Relaxed structures: ScIrSn

Films of ScIrSn with (10-10) faces were cut to different thicknesses. Each has the bulk's composition, and bare surfaces. Indices refer to the conventional cell of the ordered crystal (P-62m). The in-plane lattice was held at the bulk's, and all atoms relaxed.

ScIrSn (P-62m), relaxed in PBEsol:
{"group": "P-62m", "cell": {"a": 7.508, "c": 3.39}, "sites": [["Ir", "1a", 0, 0, 0], ["Ir", "2d", "1/3", "2/3", 0.5], ["Sc", "3f", 0, 0.3932, 0], ["Sn", "3g", 0, 0.7224, 0.5]]}

ScIrSn (P-62m), relaxed in r2SCAN+D3(BJ):
{"group": "P-62m", "cell": {"a": 7.505, "c": 3.412}, "sites": [["Ir", "1a", 0, 0, 0], ["Ir", "2d", "1/3", "2/3", 0.5], ["Sc", "3f", 0, 0.3934, 0], ["Sn", "3g", 0, 0.7231, 0.5]]}

The (10-10) surface of ScIrSn (P-62m), 6.5 Å film, relaxed in r2SCAN:
9
Lattice="7.5256 0 0 0 3.4493 0 0 0 18.1127" pbc="T T F"
Sc 2.049 0 6.619
Sn 4.795 1.725 6.974
Ir 0.06 1.725 7.117
Ir 3.909 0 9.056
Sc 6.747 0 9.056
Sn 1.877 1.725 9.056
Ir 0.06 1.725 10.996
Sn 4.795 1.725 11.139
Sc 2.049 0 11.494

The (10-10) surface of ScIrSn (P-62m), 6.5 Å film, relaxed in PBEsol:
9
Lattice="7.5081 0 0 0 3.3898 0 0 0 18.1127" pbc="T T F"
Sc 2.04 0 6.617
Sn 4.789 1.695 6.969
Ir 0.055 1.695 7.114
Ir 3.916 0 9.056
Sc 6.729 0 9.056
Sn 1.865 1.695 9.056
Ir 0.055 1.695 10.999
Sn 4.789 1.695 11.143
Sc 2.04 0 11.496

The (10-10) surface of ScIrSn (P-62m), 6.5 Å film, relaxed in r2SCAN+D3(BJ):
9
Lattice="7.5064 0 0 0 3.4109 0 0 0 18.1127" pbc="T T F"
Sc 2.056 0 6.611
Sn 4.783 1.705 6.957
Ir 0.054 1.705 7.107
Ir 3.905 0 9.056
Sc 6.72 0 9.056
Sn 1.86 1.705 9.056
Ir 0.054 1.705 11.005
Sn 4.783 1.705 11.155
Sc 2.056 0 11.502

The (10-10) surface of ScIrSn (P-62m), 13.0 Å film, relaxed in r2SCAN:
18
Lattice="7.5256 0 0 0 3.4493 0 0 0 24.6145" pbc="T T F"
Sc 2.041 0 6.697
Sn 4.785 1.725 6.89
Ir 0.029 1.725 7.118
Ir 3.826 0 8.977
Sc 6.735 0 9.01
Sn 1.771 1.725 9.163
Sn 4.81 1.725 10.801
Ir 0.027 1.725 11.238
Sc 2.315 0 11.683
Sc 6.078 0 12.932
Ir 3.79 1.725 13.377
Sn 1.047 1.725 13.813
Sn 5.534 1.725 15.452
Ir 0.063 0 15.638
Sc 2.972 0 15.604
Ir 3.792 1.725 17.496
Sn 1.022 1.725 17.724
Sc 5.804 0 17.918

The (10-10) surface of ScIrSn (P-62m), 13.0 Å film, relaxed in PBEsol:
18
Lattice="7.5081 0 0 0 3.3898 0 0 0 24.6145" pbc="T T F"
Sc 2.033 0 6.71
Sn 4.79 1.695 6.891
Ir 0.027 1.695 7.126
Ir 3.825 0 8.966
Sc 6.717 0 9.032
Sn 1.759 1.695 9.174
Sn 4.798 1.695 10.815
Ir 0.021 1.695 11.238
Sc 2.308 0 11.678
Sc 6.062 0 12.936
Ir 3.775 1.695 13.377
Sn 1.044 1.695 13.8
Sn 5.513 1.695 15.441
Ir 0.071 0 15.649
Sc 2.963 0 15.583
Ir 3.781 1.695 17.489
Sn 1.035 1.695 17.724
Sc 5.787 0 17.904

The (10-10) surface of ScIrSn (P-62m), 13.0 Å film, relaxed in r2SCAN+D3(BJ):
18
Lattice="7.5064 0 0 0 3.4109 0 0 0 24.6145" pbc="T T F"
Sc 2.043 0 6.692
Sn 4.775 1.705 6.882
Ir 0.024 1.705 7.113
Ir 3.822 0 8.979
Sc 6.712 0 9.02
Sn 1.759 1.705 9.161
Sn 4.8 1.705 10.814
Ir 0.026 1.705 11.235
Sc 2.311 0 11.674
Sc 6.064 0 12.941
Ir 3.779 1.705 13.379
Sn 1.047 1.705 13.8
Sn 5.512 1.705 15.453
Ir 0.069 0 15.635
Sc 2.959 0 15.595
Ir 3.778 1.705 17.502
Sn 1.022 1.705 17.732
Sc 5.796 0 17.923

The (10-10) surface of ScIrSn (P-62m), 19.5 Å film, relaxed in r2SCAN:
27
Lattice="7.5256 0 0 0 3.4493 0 0 0 31.1164" pbc="T T F"
Sc 2.034 0 6.686
Sn 4.774 1.725 6.889
Ir 0.022 1.725 7.106
Ir 3.82 0 8.982
Sc 6.73 0 9.004
Sn 1.763 1.725 9.148
Sn 4.816 1.725 10.805
Ir 0.018 1.725 11.218
Sc 2.316 0 11.656
Sc 6.051 0 12.974
Ir 3.777 1.725 13.373
Sn 1.042 1.725 13.768
Ir 0.011 0 15.558
Sc 2.98 0 15.558
Sn 5.462 1.725 15.558
Sn 1.042 1.725 17.349
Ir 3.777 1.725 17.744
Sc 6.051 0 18.142
Sc 2.316 0 19.46
Ir 0.018 1.725 19.899
Sn 4.816 1.725 20.312
Sn 1.763 1.725 21.968
Ir 3.82 0 22.135
Sc 6.73 0 22.112
Ir 0.022 1.725 24.01
Sn 4.774 1.725 24.228
Sc 2.034 0 24.431

The (10-10) surface of ScIrSn (P-62m), 19.5 Å film, relaxed in PBEsol:
27
Lattice="7.5081 0 0 0 3.3898 0 0 0 31.1164" pbc="T T F"
Sc 2.03 0 6.708
Sn 4.782 1.695 6.895
Ir 0.023 1.695 7.123
Ir 3.823 0 8.975
Sc 6.714 0 9.034
Sn 1.754 1.695 9.17
Sn 4.804 1.695 10.826
Ir 0.013 1.695 11.227
Sc 2.312 0 11.663
Sc 6.034 0 12.99
Ir 3.765 1.695 13.376
Sn 1.042 1.695 13.763
Ir 0.006 0 15.558
Sc 2.962 0 15.558
Sn 5.432 1.695 15.558
Sn 1.042 1.695 17.354
Ir 3.765 1.695 17.74
Sc 6.034 0 18.127
Sc 2.312 0 19.453
Ir 0.013 1.695 19.889
Sn 4.804 1.695 20.291
Sn 1.754 1.695 21.947
Ir 3.823 0 22.141
Sc 6.714 0 22.083
Ir 0.023 1.695 23.993
Sn 4.782 1.695 24.222
Sc 2.03 0 24.408

The (10-10) surface of ScIrSn (P-62m), 19.5 Å film, relaxed in r2SCAN+D3(BJ):
27
Lattice="7.5064 0 0 0 3.4109 0 0 0 31.1164" pbc="T T F"
Sc 2.038 0 6.689
Sn 4.765 1.705 6.887
Ir 0.018 1.705 7.11
Ir 3.817 0 8.989
Sc 6.707 0 9.022
Sn 1.752 1.705 9.156
Sn 4.804 1.705 10.824
Ir 0.017 1.705 11.224
Sc 2.311 0 11.658
Sc 6.037 0 12.988
Ir 3.767 1.705 13.378
Sn 1.043 1.705 13.765
Ir 0.011 0 15.558
Sc 2.966 0 15.558
Sn 5.44 1.705 15.558
Sn 1.043 1.705 17.352
Ir 3.767 1.705 17.739
Sc 6.037 0 18.128
Sc 2.311 0 19.458
Ir 0.017 1.705 19.892
Sn 4.804 1.705 20.293
Sn 1.752 1.705 21.96
Ir 3.817 0 22.127
Sc 6.707 0 22.095
Ir 0.018 1.705 24.006
Sn 4.765 1.705 24.229
Sc 2.038 0 24.427
